Relaxed structures from a DFT study of these cases:
- bulk tetragonal (P4mm) KNbO3; stress-free
- bulk cubic perovskite LaNiO3; stress-free
- a shorted capacitor of tetragonal (P4mm) KNbO3 (001) between NiO2-ended LaNiO3(001) electrodes; 17 cation planes thick, ending in KO, cubic perovskite LaNiO3 strained to fit the film, abrupt single-domain model

They can include metastable forms, forms that only their symmetry keeps from distorting, and reference structures, such as a clean host or a free molecule. Many lattices were held, and may come from another functional. Learned potentials proposed many of the starting structures, and made any amorphous part.

A periodic stack of film and electrode (9 K, 3 La, 8 Nb, 4 Ni and 36 O atoms), relaxed in r2SCAN+rVV10 with its third lattice vector free:
60
Lattice="3.9696 0 0 0 3.9696 0 0 0 46.891" pbc="T T T"
K 0 0 0.025
O 1.985 1.985 0.054
O 1.985 0 2.027
O 0 1.985 2.027
Nb 1.985 1.985 2.055
K 0 0 4.035
O 1.985 1.985 3.992
O 1.985 0 5.996
O 0 1.985 5.996
Nb 1.985 1.985 6.088
O 1.985 1.985 7.992
K 0 0 8.056
O 1.985 0 10.008
O 0 1.985 10.008
Nb 1.985 1.985 10.122
O 1.985 1.985 12.014
K 0 0 12.085
O 1.985 0 14.036
O 0 1.985 14.036
Nb 1.985 1.985 14.156
O 1.985 1.985 16.045
K 0 0 16.115
O 1.985 0 18.07
O 0 1.985 18.07
Nb 1.985 1.985 18.191
O 1.985 1.985 20.08
K 0 0 20.15
O 1.985 0 22.104
O 0 1.985 22.104
Nb 1.985 1.985 22.225
O 1.985 1.985 24.115
K 0 0 24.185
O 1.985 0 26.14
O 0 1.985 26.14
Nb 1.985 1.985 26.263
K 0 0 28.226
O 1.985 1.985 28.152
O 1.985 0 30.164
O 0 1.985 30.164
Nb 1.985 1.985 30.289
O 1.985 1.985 32.171
K 0 0 32.267
Ni 1.985 1.985 34.019
O 1.985 0 34.257
O 0 1.985 34.257
La 0 0 35.824
O 1.985 1.985 35.889
Ni 1.985 1.985 37.73
O 1.985 0 37.773
O 0 1.985 37.773
La 0 0 39.568
O 1.985 1.985 39.573
O 1.985 0 41.371
O 0 1.985 41.371
Ni 1.985 1.985 41.419
O 1.985 1.985 43.246
La 0 0 43.311
O 1.985 0 44.877
O 0 1.985 44.877
Ni 1.985 1.985 45.161
